Relaxed surfaces of CsRb3V4F12 (Im-3m)

Miller indices refer to the conventional cell with roughly a = 8.4 Å. A slab's termination, or an adsorbate's site, needn't be the most stable one. Unless it was free, the lattice is the bulk crystal's, which may come from another functional.

A (100) slab (4 Cs, 48 F, 12 Rb and 16 V atoms), relaxed in r2SCAN+U with the first 40 atoms held:
80
Lattice="8.4204 0 0 0 8.4204 0 0 0 31.1484" pbc="T T F"
F 2.138 0 12.4
F 6.283 0 12.4
F 0 2.138 12.4
V 2.105 2.105 12.433
V 6.315 2.105 12.433
F 0 6.283 12.4
V 2.105 6.315 12.433
V 6.315 6.315 12.433
F 4.21 2.072 12.466
F 2.072 4.21 12.466
F 6.348 4.21 12.466
F 4.21 6.348 12.466
Cs 0 0 14.538
Rb 4.21 0 14.538
F 2.138 2.138 14.538
F 6.283 2.138 14.538
Rb 0 4.21 14.538
Rb 4.21 4.21 14.538
F 2.138 6.283 14.538
F 6.283 6.283 14.538
V 2.105 2.105 16.643
F 4.21 2.072 16.61
V 6.315 2.105 16.643
F 2.072 4.21 16.61
F 6.348 4.21 16.61
V 2.105 6.315 16.643
F 4.21 6.348 16.61
V 6.315 6.315 16.643
F 2.138 0 16.676
F 6.283 0 16.676
F 0 2.138 16.676
F 0 6.283 16.676
Rb 0 0 18.748
Rb 4.21 0 18.748
F 2.072 2.072 18.748
F 6.348 2.072 18.748
Rb 0 4.21 18.748
Cs 4.21 4.21 18.748
F 2.072 6.348 18.748
F 6.348 6.348 18.748
F 4.21 2.067 8.206
F 2.067 4.21 8.206
F 6.353 4.21 8.206
F 4.21 6.353 8.206
F 2.099 0 8.251
F 6.322 0 8.251
F 0 2.099 8.251
V 2.098 2.098 8.289
V 6.322 2.098 8.29
F 0 6.322 8.251
V 2.098 6.322 8.29
V 6.322 6.322 8.289
Rb 0 0 10.288
Rb 4.21 0 10.285
F 2.071 2.071 10.334
F 6.349 2.071 10.334
Rb 0 4.21 10.285
Cs 4.21 4.21 10.3
F 2.071 6.349 10.334
F 6.349 6.349 10.334
F 2.113 0 20.863
F 6.307 0 20.863
F 0 2.113 20.863
V 2.1 2.1 20.864
F 4.21 2.065 20.874
V 6.32 2.1 20.864
F 2.065 4.21 20.874
F 6.355 4.21 20.874
F 0 6.307 20.863
V 2.1 6.32 20.864
V 6.32 6.32 20.864
F 4.21 6.355 20.874
Rb 4.21 0 22.845
Rb 0 4.21 22.845
Rb 4.21 4.21 22.849
F 2.143 2.143 22.926
F 6.277 2.143 22.926
F 2.143 6.277 22.926
F 6.277 6.277 22.926
Cs 0 0 23.106

A (310) slab (8 Cs, 96 F, 24 Rb and 32 V atoms), relaxed in r2SCAN+U with the first 62 atoms held:
160
Lattice="8.4204 0 0 0 26.6275 0 0 0 27.031" pbc="T T F"
F 4.21 1.311 11.529
F 0 14.624 11.529
F 2.072 12.638 12.122
F 6.348 12.638 12.122
F 2.138 25.951 12.122
F 6.283 25.951 12.122
F 2.138 5.96 12.163
F 6.283 5.96 12.163
F 2.072 19.274 12.163
F 6.348 19.274 12.163
Rb 0 3.994 12.819
Rb 4.21 3.994 12.819
F 4.21 10.61 12.798
F 0 10.692 12.839
V 2.105 10.651 12.819
V 6.315 10.651 12.819
Rb 0 17.308 12.819
Rb 4.21 17.308 12.819
F 0 23.923 12.798
V 2.105 23.965 12.819
F 4.21 24.006 12.839
V 6.315 23.965 12.819
F 2.138 2.028 13.474
F 6.283 2.028 13.474
F 2.138 8.664 13.515
F 6.283 8.664 13.515
F 2.072 15.342 13.474
F 6.348 15.342 13.474
F 2.072 21.978 13.515
F 6.348 21.978 13.515
F 4.21 6.678 14.109
F 0 19.991 14.109
Cs 0 0 14.15
Rb 4.21 0 14.15
F 0 6.636 14.192
V 2.105 6.657 14.15
V 6.315 6.657 14.15
Rb 0 13.314 14.15
Cs 4.21 13.314 14.15
F 4.21 19.95 14.192
V 2.105 19.971 14.15
V 6.315 19.971 14.15
F 2.072 4.649 14.785
F 6.348 4.649 14.785
F 2.072 11.286 14.826
F 6.348 11.286 14.826
F 2.138 17.963 14.785
F 6.283 17.963 14.785
F 2.138 24.599 14.826
F 6.283 24.599 14.826
F 4.21 2.621 15.461
F 0 2.704 15.502
V 2.105 2.663 15.481
V 6.315 2.663 15.481
Rb 0 9.32 15.481
Rb 4.21 9.32 15.481
F 0 15.935 15.461
V 2.105 15.976 15.481
F 4.21 16.018 15.502
V 6.315 15.976 15.481
Rb 0 22.633 15.481
Rb 4.21 22.633 15.481
F 2.097 11.149 8.267
F 6.307 24.462 8.267
Cs 4.23 2.476 8.716
Cs 0.02 15.79 8.716
F 8.347 9.323 8.828
F 4.137 22.636 8.828
V 2.106 9.303 8.916
F 4.26 9.306 8.889
F 0.05 22.62 8.889
V 6.316 22.616 8.916
Rb 8.392 2.497 8.967
V 6.303 9.137 9.002
Rb 4.182 15.811 8.967
V 2.093 22.451 9.002
F 2.069 0.672 9.524
F 6.249 7.249 9.471
F 2.143 7.279 9.484
F 6.28 13.986 9.524
F 2.039 20.562 9.471
F 6.353 20.592 9.484
F 6.34 0.776 9.552
F 2.13 14.09 9.552
F 0.03 5.218 10.116
F 4.186 5.258 10.142
V 6.31 5.287 10.124
Rb 0.13 12.062 10.093
Rb 4.074 12.065 10.077
F 4.24 18.532 10.116
V 2.1 18.601 10.124
F 8.397 18.572 10.142
Rb 4.34 25.376 10.093
Rb 8.284 25.379 10.077
V 2.112 5.381 10.224
V 6.322 18.695 10.224
F 2.103 3.341 10.708
F 6.297 10.148 10.714
F 6.314 16.654 10.708
F 2.087 23.462 10.714
F 6.319 3.328 10.811
F 2.109 16.641 10.811
F 2.144 9.941 10.853
F 6.354 23.255 10.853
V 2.113 1.323 11.494
V 6.309 1.344 11.522
F 0.003 1.383 11.451
Rb 4.199 7.954 11.539
Cs 8.413 7.96 11.524
V 6.323 14.637 11.494
V 2.099 14.658 11.522
F 4.213 14.697 11.451
Cs 4.203 21.273 11.524
Rb 8.409 21.268 11.539
F 6.267 0.644 16.046
F 2.056 13.958 16.046
F 2.149 0.619 16.074
F 6.327 7.38 16.097
F 6.36 13.933 16.074
F 2.117 20.693 16.097
F 2.1 7.246 16.195
F 6.31 20.56 16.195
F 0 12.019 16.684
F 4.217 11.999 16.738
F 0.006 25.312 16.738
F 4.21 25.333 16.684
V 2.099 12.046 16.802
V 6.328 11.993 16.816
V 2.118 25.307 16.816
V 6.31 25.36 16.802
Rb 8.287 5.169 17.02
Rb 4.077 18.482 17.02
Cs 4.29 5.156 17.179
Cs 0.08 18.469 17.179
F 6.33 10.033 17.317
F 2.12 23.346 17.317
F 6.358 3.145 17.442
F 2.047 3.239 17.439
F 2.11 10.082 17.372
F 2.148 16.459 17.442
F 6.257 16.553 17.439
F 6.32 23.396 17.372
V 2.124 8.227 17.948
V 6.334 21.54 17.948
F 0.087 8.05 18.047
V 6.35 8.078 18.03
V 2.14 21.392 18.03
F 4.297 21.364 18.047
F 4.174 8.091 18.084
F 8.384 21.405 18.084
Rb 0.007 1.242 18.197
Rb 4.208 1.233 18.175
Rb 8.419 14.547 18.175
Rb 4.218 14.555 18.197
F 6.329 12.808 18.561
F 2.098 12.859 18.566
F 2.119 26.122 18.561
F 6.308 26.173 18.566
F 6.41 6.277 18.796
F 2.2 19.59 18.796

A (310) slab (8 Cs, 96 F, 24 Rb and 32 V atoms), relaxed in r2SCAN+U with the first 50 atoms held:
160
Lattice="8.4204 0 0 0 26.6275 0 0 0 27.031" pbc="T T F"
F 4.21 3.973 11.57
F 0 17.287 11.57
F 2.138 1.987 12.163
F 6.283 1.987 12.163
F 2.138 8.623 12.205
F 6.283 8.623 12.205
F 2.072 15.3 12.163
F 6.348 15.3 12.163
F 2.072 21.937 12.205
F 6.348 21.937 12.205
F 4.21 13.272 12.839
F 0 26.586 12.839
V 2.105 0 12.86
F 4.21 0.041 12.881
V 6.315 0 12.86
Rb 0 6.657 12.86
Rb 4.21 6.657 12.86
V 2.105 13.314 12.86
V 6.315 13.314 12.86
F 0 13.355 12.881
Rb 0 19.971 12.86
Rb 4.21 19.971 12.86
F 2.138 4.691 13.515
F 6.283 4.691 13.515
F 2.072 18.005 13.515
F 6.348 18.005 13.515
F 2.138 11.327 13.557
F 6.283 11.327 13.557
F 2.072 24.641 13.557
F 6.348 24.641 13.557
Cs 0 2.663 14.192
Rb 4.21 2.663 14.192
F 0 9.299 14.233
V 2.105 9.32 14.192
F 4.21 9.34 14.15
V 6.315 9.32 14.192
Rb 0 15.976 14.192
Cs 4.21 15.976 14.192
V 2.105 22.633 14.192
F 4.21 22.613 14.233
V 6.315 22.633 14.192
F 0 22.654 14.15
F 2.072 7.312 14.826
F 6.348 7.312 14.826
F 2.138 20.626 14.826
F 6.283 20.626 14.826
F 2.138 0.635 14.868
F 6.283 0.635 14.868
F 2.072 13.948 14.868
F 6.348 13.948 14.868
F 2.11 0.418 8.294
F 6.316 0.376 8.274
F 2.106 13.69 8.274
F 6.32 13.732 8.294
F 2.038 7.096 8.4
F 6.248 20.41 8.4
Cs 4.15 5.205 8.643
Cs 8.36 18.519 8.643
Rb 0.093 5.246 8.947
F 0.006 11.872 8.901
Rb 4.303 18.559 8.947
F 4.216 25.186 8.901
V 2.113 11.9 8.975
F 4.205 11.865 8.953
V 6.308 11.928 8.972
V 2.098 25.242 8.972
V 6.323 25.214 8.975
F 8.416 25.179 8.953
F 6.272 9.921 9.522
F 2.062 23.234 9.522
F 2.082 3.456 9.594
F 6.363 3.474 9.565
F 2.145 9.923 9.587
F 2.153 16.788 9.565
F 6.292 16.77 9.594
F 6.355 23.236 9.587
Rb 4.225 1.392 9.843
Rb 8.412 1.395 9.821
Rb 0.015 14.706 9.843
Rb 4.202 14.709 9.821
F 4.224 7.921 10.225
F 8.381 7.879 10.221
V 2.102 7.951 10.168
F 0.014 21.235 10.225
F 4.171 21.192 10.221
V 6.312 21.265 10.168
V 6.298 8.032 10.27
V 2.088 21.346 10.27
F 6.309 6.02 10.821
F 2.099 19.334 10.821
F 2.146 12.599 10.894
F 6.271 12.589 10.907
F 2.06 25.903 10.907
F 6.357 25.913 10.894
F 2.106 6.017 10.96
F 6.316 19.33 10.96
V 2.115 3.991 11.538
V 6.308 3.997 11.51
F 0 4.062 11.527
Cs 0.007 10.624 11.514
Rb 4.194 10.628 11.494
V 2.098 17.311 11.51
V 6.325 17.305 11.538
F 4.21 17.376 11.527
Cs 4.217 23.938 11.514
Rb 8.405 23.941 11.494
V 2.098 5.317 15.53
F 4.199 5.296 15.521
V 6.309 5.329 15.485
F 8.418 5.357 15.526
Rb 0 12.047 15.452
Rb 4.213 12.052 15.452
V 2.099 18.643 15.486
V 6.308 18.631 15.53
F 8.409 18.61 15.521
F 4.207 18.671 15.526
Rb 0.003 25.365 15.452
Rb 4.21 25.361 15.452
F 6.266 3.361 16.136
F 2.056 16.675 16.136
F 6.336 9.978 16.202
F 2.125 23.292 16.202
F 2.073 9.885 16.267
F 6.283 23.199 16.267
F 2.122 3.335 16.359
F 6.332 16.648 16.359
V 2.107 1.29 16.774
F 4.17 1.415 16.846
Rb 8.377 7.872 16.811
V 6.317 14.604 16.774
F 8.38 14.728 16.846
Rb 4.167 21.186 16.811
F 0.043 1.389 16.923
V 6.306 1.413 16.891
V 2.096 14.727 16.891
F 4.254 14.702 16.923
Cs 4.239 7.872 17.015
Cs 0.028 21.186 17.015
F 6.334 12.66 17.407
F 2.124 25.974 17.407
F 2.041 5.935 17.498
F 6.358 5.921 17.465
F 2.093 12.747 17.519
F 2.148 19.235 17.465
F 6.251 19.249 17.498
F 6.303 26.061 17.519
V 2.097 10.883 17.987
V 6.307 24.197 17.987
Rb 4.329 4.049 18.096
Rb 8.297 4.059 18.103
F 0.042 10.673 18.093
V 6.323 10.74 18.114
F 4.169 10.752 18.098
Rb 0.119 17.363 18.096
Rb 4.087 17.373 18.103
F 4.253 23.987 18.093
V 2.113 24.054 18.114
F 8.379 24.066 18.098
F 6.302 2.328 18.691
F 2.092 15.642 18.691

A (210) slab (6 Cs, 72 F, 18 Rb and 24 V atoms), relaxed in r2SCAN+U with the first 40 atoms held:
120
Lattice="8.4204 0 0 0 18.8285 0 0 0 26.8089" pbc="T T F"
F 2.072 0.029 11.985
F 6.348 0.029 11.985
F 0 4.722 11.956
V 2.105 4.707 12
F 4.21 4.692 12.044
V 6.315 4.707 12
F 2.138 9.385 12.014
F 6.283 9.385 12.014
V 2.105 14.121 12
F 4.21 14.077 11.985
V 6.315 14.121 12
F 0 14.165 12.014
F 2.138 2.81 12.912
F 6.283 2.81 12.912
Rb 0 7.531 12.941
Rb 4.21 7.531 12.941
Rb 0 16.946 12.941
Cs 4.21 16.946 12.941
F 2.138 12.253 12.97
F 6.283 12.253 12.97
F 4.21 10.37 13.839
F 0 0.897 13.868
V 2.105 0.941 13.882
V 6.315 0.941 13.882
F 4.21 0.985 13.897
F 2.138 5.678 13.868
F 6.283 5.678 13.868
F 0 10.341 13.926
V 2.105 10.356 13.882
V 6.315 10.356 13.882
F 2.072 15.033 13.897
F 6.348 15.033 13.897
Cs 0 3.766 14.824
Rb 4.21 3.766 14.824
F 2.072 8.458 14.795
F 6.348 8.458 14.795
Rb 0 13.18 14.824
Rb 4.21 13.18 14.824
F 2.072 17.902 14.853
F 6.348 17.902 14.853
F 0.001 12.294 8.22
F 4.21 2.763 8.296
F 0 2.855 8.288
F 4.211 12.295 8.267
F 2.01 7.427 8.366
F 6.412 7.425 8.367
V 2.113 12.109 8.43
V 6.31 12.109 8.43
F 2.098 16.746 8.403
F 6.322 16.745 8.403
V 2.099 2.66 8.458
V 6.321 2.66 8.458
Cs 4.211 5.871 8.821
Rb 0 15.295 9.113
Rb 4.21 15.303 9.106
F 2.079 0.899 9.209
F 6.342 0.899 9.208
Rb 0.001 5.874 9.155
F 2.171 10.335 9.176
F 6.252 10.334 9.174
F 2.084 3.838 10.036
F 6.336 3.839 10.035
F 2.123 13.316 9.993
F 6.298 13.316 9.993
V 2.105 8.426 10.109
V 6.317 8.426 10.109
V 2.097 17.826 10.1
V 6.324 17.826 10.1
F 4.211 8.458 10.21
F 0 17.858 10.236
F 4.21 17.894 10.159
F 0.001 8.429 10.252
Rb 0 1.771 11.128
Rb 4.21 1.771 11.128
F 2.098 6.566 11.105
F 6.323 6.567 11.105
Cs 0 11.236 11.105
Rb 4.209 11.188 11.124
F 2.069 15.967 11.095
F 6.35 15.967 11.096
F 2.165 1.949 15.729
F 6.255 1.949 15.729
V 2.104 6.591 15.748
V 6.316 6.591 15.748
F 2.107 11.417 15.702
F 6.314 11.417 15.702
F 4.21 6.54 15.758
F 0 6.616 15.779
F 0 15.987 15.792
V 2.1 16.004 15.755
F 4.21 15.964 15.791
V 6.321 16.004 15.755
F 2.12 14.117 16.729
F 6.3 14.117 16.729
F 2.137 4.698 16.771
F 6.283 4.698 16.771
Rb 0 9.377 17.01
Cs 4.211 9.371 17.05
Rb 0 18.771 16.977
Rb 4.21 18.78 16.998
V 2.109 2.732 17.606
V 6.311 2.732 17.606
V 2.096 12.19 17.587
V 6.325 12.19 17.587
F 0 12.331 17.61
F 2.141 16.8 17.643
F 6.279 16.8 17.643
F 0 2.898 17.738
F 4.21 2.904 17.699
F 2.07 7.333 17.662
F 6.351 7.333 17.662
F 4.21 12.368 17.702
Rb 0 5.734 18.39
Rb 4.21 5.739 18.381
Rb 4.21 15.17 18.383
F 2.096 1.076 18.579
F 6.325 1.076 18.579
Cs 0 15.215 18.644
F 2.031 10.599 18.659
F 6.389 10.599 18.659
